Relaxed structures from a DFT study of OH adsorbed on α-cristobalite SiO2(101) with 4.9 single silanols per nm²

They can include metastable forms and reference structures, such as a clean host or a free molecule. Learned potentials proposed many of the starting structures, and made any amorphous part.

A slab (H17O65Si32, net moment 1 μB), relaxed in r2SCAN+rVV10 with the first 40 atoms held:
114
Lattice="12.8567 0 0 -2.0524 12.6918 0 0 0 25" pbc="T T F"
H 7.08 2.814 5
H 3.353 5.987 5
H -0.375 9.16 5
H 8.755 12.333 5
H 1.73 0.184 5.474
H 10.859 3.357 5.474
H 7.132 6.53 5.474
H 3.405 9.703 5.474
O 5.86 1.102 6.332
O 2.133 4.275 6.332
O 11.262 7.448 6.332
O 7.535 10.621 6.332
Si 6.589 2.542 6.355
Si 2.862 5.715 6.355
Si -0.866 8.888 6.355
Si 8.264 12.061 6.355
Si 2.254 0.294 6.843
O 9.267 0.518 6.773
Si 11.383 3.467 6.843
O 5.539 3.691 6.773
Si 7.656 6.64 6.843
O 1.812 6.864 6.773
Si 3.929 9.813 6.843
O 10.941 10.037 6.773
O 0 2.816 6.898
O 9.129 5.989 6.898
O 5.402 9.162 6.898
O 1.675 12.335 6.898
Si 5.232 0.017 7.345
O 2.383 1.84 7.29
Si 1.505 3.19 7.345
O 11.512 5.013 7.29
Si 10.634 6.363 7.345
O 7.785 8.186 7.29
Si 6.907 9.536 7.345
O 4.058 11.358 7.29
O 7.806 2.577 7.414
O 4.078 5.75 7.414
O 0.351 8.923 7.414
O 9.48 12.096 7.414
Si 9.109 1.72 7.849
Si 10.772 11.235 7.848
O 10.408 2.677 7.864
Si 5.379 4.894 7.853
O 6.681 5.849 7.862
Si 1.65 8.065 7.856
O 2.952 9.021 7.863
O -0.774 12.184 7.866
O 1.534 3.831 8.823
O 10.669 7.014 8.818
O 6.945 10.187 8.818
O 5.233 0.602 8.859
O 8.936 1.147 9.349
O 10.496 10.653 9.325
O 5.205 4.332 9.359
O 1.467 7.49 9.355
O 0.15 2.118 10.244
O 9.234 5.325 10.212
O 5.479 8.515 10.206
Si 4.607 0.395 10.334
Si 0.885 3.561 10.271
Si 10.007 6.748 10.257
Si 6.282 9.919 10.254
O 1.751 11.69 10.4
O -0.163 4.741 10.615
O 8.971 7.935 10.603
O 5.267 11.129 10.602
O 3.639 1.636 10.688
Si 11.048 10.806 10.838
Si 9.45 1.363 10.871
Si 5.7 4.556 10.887
Si 1.939 7.687 10.894
O -0.352 10.127 10.912
O 10.916 0.742 11.105
O 7.169 3.934 11.127
O 3.423 7.094 11.122
O -1.639 12.363 11.237
O 9.553 2.924 11.256
O 5.819 6.123 11.263
O 2.032 9.244 11.305
O 5.798 0.398 11.447
Si 12.473 1.068 11.367
O 2.051 3.614 11.388
Si 8.719 4.301 11.364
O 11.168 6.76 11.382
Si 4.964 7.489 11.358
O 7.433 9.929 11.386
Si 1.118 10.578 11.407
Si -0.378 5.884 11.746
Si 5.105 12.257 11.742
O 8.399 0.583 11.822
Si 3.384 2.796 11.797
O 0.907 6.859 11.828
Si 8.746 9.056 11.752
O 10.023 10.042 11.833
O 4.655 3.793 11.853
O -0.16 1.727 12.838
O 8.948 4.996 12.821
O 5.18 8.216 12.806
O 0.979 11.115 12.913
H 0.73 1.654 13.206
H 9.854 4.952 13.161
O -0.749 5.186 13.171
H 6.078 8.166 13.162
O 8.381 8.336 13.165
H 4.939 10.575 13.227
O 4.93 11.542 13.207
O 3.032 2.175 13.251
H 8.742 7.457 13.323
H -0.319 4.352 13.386
H 1.628 11.679 13.365
H 3.703 1.657 13.716
H 3.627 12.374 14.021
O 4.81 0.156 14.098

A slab (H17O65Si32, net moment 1 μB), relaxed in r2SCAN+rVV10 with the first 40 atoms held:
114
Lattice="12.8567 0 0 -2.0524 12.6918 0 0 0 25" pbc="T T F"
H 7.08 2.814 5
H 3.353 5.987 5
H -0.375 9.16 5
H 8.755 12.333 5
H 1.73 0.184 5.474
H 10.859 3.357 5.474
H 7.132 6.53 5.474
H 3.405 9.703 5.474
O 5.86 1.102 6.332
O 2.133 4.275 6.332
O 11.262 7.448 6.332
O 7.535 10.621 6.332
Si 6.589 2.542 6.355
Si 2.862 5.715 6.355
Si -0.866 8.888 6.355
Si 8.264 12.061 6.355
Si 2.254 0.294 6.843
O 9.267 0.518 6.773
Si 11.383 3.467 6.843
O 5.539 3.691 6.773
Si 7.656 6.64 6.843
O 1.812 6.864 6.773
Si 3.929 9.813 6.843
O 10.941 10.037 6.773
O 0 2.816 6.898
O 9.129 5.989 6.898
O 5.402 9.162 6.898
O 1.675 12.335 6.898
Si 5.232 0.017 7.345
O 2.383 1.84 7.29
Si 1.505 3.19 7.345
O 11.512 5.013 7.29
Si 10.634 6.363 7.345
O 7.785 8.186 7.29
Si 6.907 9.536 7.345
O 4.058 11.358 7.29
O 7.806 2.577 7.414
O 4.078 5.75 7.414
O 0.351 8.923 7.414
O 9.48 12.096 7.414
Si 10.773 11.241 7.841
Si 9.108 1.717 7.853
O 10.408 2.675 7.863
Si 5.377 4.892 7.856
O 6.681 5.845 7.864
Si 1.649 8.066 7.856
O 2.954 9.019 7.865
O -0.77 12.184 7.868
O 5.264 0.633 8.837
O 1.548 3.824 8.827
O 10.649 6.998 8.828
O 6.956 10.157 8.829
O 8.945 1.125 9.348
O 10.502 10.683 9.329
O 5.179 4.325 9.357
O 1.439 7.53 9.367
O 0.188 2.067 10.217
Si 4.669 0.348 10.305
Si 0.915 3.515 10.273
O 9.282 5.288 10.27
Si 10.032 6.721 10.293
O 5.548 8.468 10.272
Si 6.339 9.883 10.289
O 1.874 11.596 10.291
O -0.136 4.677 10.65
O 5.316 11.081 10.635
O 3.612 1.507 10.685
O 9.005 7.902 10.678
O -0.293 10.151 10.839
Si 11.089 10.809 10.822
Si 9.465 1.31 10.873
Si 5.701 4.486 10.885
Si 1.958 7.645 10.898
O 7.178 3.865 11.048
O 3.445 7.049 11.025
O 10.948 0.694 11.077
O 9.567 2.87 11.266
O 5.792 6.036 11.329
Si 1.192 10.548 11.315
O -1.575 12.354 11.293
O 5.848 0.383 11.408
Si 12.491 1.05 11.355
O 2.082 3.526 11.394
Si 8.714 4.239 11.375
O 11.235 6.736 11.373
Si 4.977 7.427 11.38
O 2.046 9.191 11.407
O 7.507 9.898 11.401
O 8.446 0.508 11.834
Si 3.402 2.682 11.786
O 4.687 3.656 11.838
Si -0.344 5.835 11.768
O 0.957 6.797 11.838
Si 8.826 9.051 11.814
O 10.115 10.03 11.835
Si 5.119 12.208 11.779
O -0.17 1.746 12.818
O 1.115 11.239 12.815
H 0.504 11.987 12.845
O 8.812 4.875 12.861
O 5.188 8.04 12.868
H 5 8.973 13.03
H 0.735 1.784 13.156
O 3.034 2.018 13.226
H 9.687 5.068 13.214
O -0.694 5.155 13.201
O 4.891 11.438 13.187
H -0.423 4.241 13.334
O 8.696 8.441 13.3
H 7.921 7.908 13.495
H 3.674 1.433 13.662
H 4.166 11.786 13.731
O 2.547 12.531 14.298
H 2.023 11.839 14.737

A slab (H17O65Si32, net moment 1 μB), relaxed in r2SCAN+rVV10 with the first 40 atoms held:
114
Lattice="12.8567 0 0 -2.0524 12.6918 0 0 0 25" pbc="T T F"
H 7.08 2.814 5
H 3.353 5.987 5
H -0.375 9.16 5
H 8.755 12.333 5
H 1.73 0.184 5.474
H 10.859 3.357 5.474
H 7.132 6.53 5.474
H 3.405 9.703 5.474
O 5.86 1.102 6.332
O 2.133 4.275 6.332
O 11.262 7.448 6.332
O 7.535 10.621 6.332
Si 6.589 2.542 6.355
Si 2.862 5.715 6.355
Si -0.866 8.888 6.355
Si 8.264 12.061 6.355
Si 2.254 0.294 6.843
O 9.267 0.518 6.773
Si 11.383 3.467 6.843
O 5.539 3.691 6.773
Si 7.656 6.64 6.843
O 1.812 6.864 6.773
Si 3.929 9.813 6.843
O 10.941 10.037 6.773
O 0 2.816 6.898
O 9.129 5.989 6.898
O 5.402 9.162 6.898
O 1.675 12.335 6.898
Si 5.232 0.017 7.345
O 2.383 1.84 7.29
Si 1.505 3.19 7.345
O 11.512 5.013 7.29
Si 10.634 6.363 7.345
O 7.785 8.186 7.29
Si 6.907 9.536 7.345
O 4.058 11.358 7.29
O 7.806 2.577 7.414
O 4.078 5.75 7.414
O 0.351 8.923 7.414
O 9.48 12.096 7.414
Si 9.109 1.72 7.849
O 10.408 2.678 7.862
Si 5.378 4.89 7.851
O 6.677 5.849 7.864
Si 1.65 8.066 7.853
O 2.954 9.019 7.866
Si 10.775 11.237 7.851
O -0.773 12.187 7.865
O 5.261 0.627 8.838
O 1.539 3.834 8.822
O 10.673 7.014 8.818
O 6.895 10.174 8.829
O 8.941 1.148 9.346
O 5.192 4.298 9.342
O 10.536 10.663 9.341
O 1.456 7.506 9.358
O 0.151 2.118 10.233
O 9.203 5.344 10.199
Si 4.622 0.39 10.298
Si 0.89 3.558 10.268
Si 9.997 6.753 10.253
O 5.481 8.537 10.313
Si 6.267 9.96 10.299
O 1.762 11.674 10.295
O 3.603 1.604 10.618
O -0.155 4.739 10.613
O 8.98 7.955 10.595
O 5.264 11.162 10.678
Si 9.443 1.378 10.87
Si 5.69 4.502 10.87
Si 1.927 7.675 10.897
Si 11.065 10.828 10.861
O -0.32 10.179 10.987
O 10.91 0.751 11.108
O 7.166 3.9 11.103
O 3.405 7.064 11.119
O 9.577 2.949 11.228
O 5.802 6.075 11.223
Si 8.708 4.301 11.344
O 2.045 9.231 11.337
O -1.643 12.384 11.273
O 5.774 0.416 11.427
Si 12.461 1.089 11.37
O 2.056 3.601 11.389
O 11.156 6.746 11.382
Si 4.951 7.432 11.367
O 7.464 9.965 11.383
Si 1.188 10.607 11.367
Si -0.39 5.873 11.748
Si 8.756 9.071 11.749
O 8.384 0.642 11.827
Si 3.373 2.735 11.755
O 4.648 3.729 11.836
O 0.887 6.865 11.834
O 10.05 10.038 11.845
Si 5.083 12.311 11.826
O -0.171 1.78 12.83
O 8.915 5.001 12.803
O 1.306 11.311 12.83
O 5.108 8.018 12.892
H 0.73 1.732 13.178
O 3.019 2.033 13.18
H 9.809 4.942 13.167
O -0.745 5.164 13.17
H 6.01 8.205 13.192
O 8.377 8.336 13.152
H -0.379 4.289 13.334
H 8.712 7.443 13.289
O 5.007 11.714 13.313
H 3.467 1.207 13.39
H 1.576 10.741 13.559
H 4.317 11.078 13.566
H 3.848 8.958 13.655
O 3.219 9.659 13.972

A slab (H17O65Si32, net moment 1 μB), relaxed in r2SCAN+rVV10 with the first 40 atoms held:
114
Lattice="12.8567 0 0 -2.0524 12.6918 0 0 0 25" pbc="T T F"
H 7.08 2.814 5
H 3.353 5.987 5
H -0.375 9.16 5
H 8.755 12.333 5
H 1.73 0.184 5.474
H 10.859 3.357 5.474
H 7.132 6.53 5.474
H 3.405 9.703 5.474
O 5.86 1.102 6.332
O 2.133 4.275 6.332
O 11.262 7.448 6.332
O 7.535 10.621 6.332
Si 6.589 2.542 6.355
Si 2.862 5.715 6.355
Si -0.866 8.888 6.355
Si 8.264 12.061 6.355
Si 2.254 0.294 6.843
O 9.267 0.518 6.773
Si 11.383 3.467 6.843
O 5.539 3.691 6.773
Si 7.656 6.64 6.843
O 1.812 6.864 6.773
Si 3.929 9.813 6.843
O 10.941 10.037 6.773
O 0 2.816 6.898
O 9.129 5.989 6.898
O 5.402 9.162 6.898
O 1.675 12.335 6.898
Si 5.232 0.017 7.345
O 2.383 1.84 7.29
Si 1.505 3.19 7.345
O 11.512 5.013 7.29
Si 10.634 6.363 7.345
O 7.785 8.186 7.29
Si 6.907 9.536 7.345
O 4.058 11.358 7.29
O 7.806 2.577 7.414
O 4.078 5.75 7.414
O 0.351 8.923 7.414
O 9.48 12.096 7.414
Si 9.108 1.721 7.847
O 10.408 2.678 7.863
Si 5.378 4.891 7.854
O 6.678 5.849 7.863
Si 1.649 8.066 7.853
O 2.954 9.018 7.865
Si 10.777 11.237 7.851
O -0.775 12.19 7.864
O 5.264 0.632 8.836
O 1.533 3.834 8.823
O 10.66 7.014 8.819
O 6.907 10.169 8.831
O 8.939 1.143 9.345
O 10.548 10.663 9.342
O 5.194 4.31 9.351
O 1.447 7.502 9.354
O 0.114 2.144 10.237
O 9.176 5.364 10.215
Si 4.597 0.389 10.282
Si 0.875 3.574 10.268
Si 9.98 6.768 10.255
O 5.47 8.537 10.3
Si 6.257 9.955 10.289
O 1.733 11.681 10.261
O 3.592 1.615 10.598
O -0.16 4.766 10.607
O 8.97 7.979 10.595
O 5.258 11.173 10.637
Si 9.432 1.386 10.867
Si 5.671 4.518 10.886
Si 1.916 7.686 10.893
Si 11.064 10.848 10.866
O -0.327 10.204 11.03
O 10.893 0.76 11.134
O 7.146 3.916 11.136
O 3.391 7.069 11.114
O 9.552 2.957 11.218
O 5.779 6.089 11.249
O 2.043 9.246 11.305
O -1.65 12.409 11.257
O 5.746 0.401 11.421
Si 12.447 1.107 11.375
O 2.038 3.6 11.393
Si 8.691 4.314 11.357
O 11.137 6.761 11.385
Si 4.93 7.452 11.378
O 7.435 9.974 11.398
Si 1.194 10.628 11.375
Si 3.357 2.73 11.749
Si -0.402 5.895 11.746
Si 8.745 9.094 11.75
O 8.368 0.64 11.824
O 4.625 3.732 11.839
O 0.87 6.888 11.832
O 10.026 10.077 11.841
Si 5.061 12.31 11.781
O -0.177 1.783 12.839
O 8.924 4.992 12.821
O 1.369 11.323 12.827
O 5.072 8.076 12.882
H 0.73 1.743 13.175
O 3.007 1.997 13.16
H 9.832 4.956 13.154
O -0.769 5.181 13.163
H 5.971 8.238 13.198
O 8.384 8.374 13.164
O 4.879 11.642 13.248
H 3.401 1.131 13.32
H 8.739 7.492 13.323
H -0.362 4.329 13.353
H 1.861 10.764 13.461
H 3.549 8.975 13.645
H 5.637 11.664 13.835
O 2.64 9.177 13.963

A slab (H17O65Si32, net moment 1 μB), relaxed in r2SCAN+rVV10 with the first 40 atoms held:
114
Lattice="12.8567 0 0 -2.0524 12.6918 0 0 0 25" pbc="T T F"
H 7.08 2.814 5
H 3.353 5.987 5
H -0.375 9.16 5
H 8.755 12.333 5
H 1.73 0.184 5.474
H 10.859 3.357 5.474
H 7.132 6.53 5.474
H 3.405 9.703 5.474
O 5.86 1.102 6.332
O 2.133 4.275 6.332
O 11.262 7.448 6.332
O 7.535 10.621 6.332
Si 6.589 2.542 6.355
Si 2.862 5.715 6.355
Si -0.866 8.888 6.355
Si 8.264 12.061 6.355
Si 2.254 0.294 6.843
O 9.267 0.518 6.773
Si 11.383 3.467 6.843
O 5.539 3.691 6.773
Si 7.656 6.64 6.843
O 1.812 6.864 6.773
Si 3.929 9.813 6.843
O 10.941 10.037 6.773
O 0 2.816 6.898
O 9.129 5.989 6.898
O 5.402 9.162 6.898
O 1.675 12.335 6.898
Si 5.232 0.017 7.345
O 2.383 1.84 7.29
Si 1.505 3.19 7.345
O 11.512 5.013 7.29
Si 10.634 6.363 7.345
O 7.785 8.186 7.29
Si 6.907 9.536 7.345
O 4.058 11.358 7.29
O 7.806 2.577 7.414
O 4.078 5.75 7.414
O 0.351 8.923 7.414
O 9.48 12.096 7.414
Si 9.108 1.721 7.847
O 10.408 2.678 7.863
Si 5.377 4.892 7.855
O 6.679 5.848 7.863
Si 1.648 8.065 7.852
O 2.954 9.016 7.865
Si 10.777 11.237 7.852
O -0.774 12.19 7.864
O 5.269 0.634 8.835
O 1.537 3.832 8.823
O 10.665 7.013 8.819
O 6.906 10.164 8.832
O 8.936 1.149 9.346
O 1.434 7.492 9.348
O 10.554 10.671 9.347
O 5.193 4.324 9.358
O 0.108 2.144 10.231
O 9.173 5.367 10.212
Si 4.602 0.383 10.279
Si 0.876 3.57 10.266
Si 9.983 6.769 10.254
O 5.477 8.521 10.307
Si 6.266 9.937 10.293
O 1.752 11.668 10.254
O 3.588 1.601 10.596
O -0.157 4.764 10.605
O 8.979 7.982 10.592
O 5.26 11.153 10.64
Si 9.424 1.396 10.869
Si 5.663 4.521 10.898
Si 1.911 7.683 10.884
Si 11.065 10.855 10.874
O -0.323 10.223 11.043
O 10.883 0.768 11.136
O 7.142 3.924 11.141
O 3.383 7.057 11.092
O 9.548 2.965 11.223
O 5.764 6.086 11.29
O 2.042 9.239 11.292
O -1.66 12.417 11.27
O 5.756 0.406 11.418
Si 12.437 1.115 11.375
O 2.037 3.589 11.393
Si 8.686 4.324 11.358
O 11.139 6.755 11.385
Si 4.912 7.452 11.389
O 7.445 9.965 11.396
Si 1.206 10.623 11.377
Si 3.353 2.715 11.748
Si -0.4 5.89 11.745
O 8.35 0.657 11.822
O 4.622 3.716 11.841
O 0.87 6.887 11.835
Si 8.754 9.089 11.756
O 10.031 10.077 11.845
Si 5.07 12.302 11.761
O -0.19 1.809 12.834
O 8.921 5.007 12.82
O 1.385 11.309 12.831
O 5.015 8.101 12.887
H 0.712 1.759 13.179
O 3.01 1.971 13.156
H 9.829 4.971 13.153
O -0.759 5.167 13.161
H 5.905 8.264 13.226
O 8.408 8.356 13.165
O 4.963 11.534 13.192
H 3.334 1.069 13.269
H -0.395 4.289 13.315
H 8.726 7.455 13.292
H 2.038 10.857 13.416
H 3.85 9.414 13.732
H 5.04 12.027 14.011
O 3.329 10.056 14.264
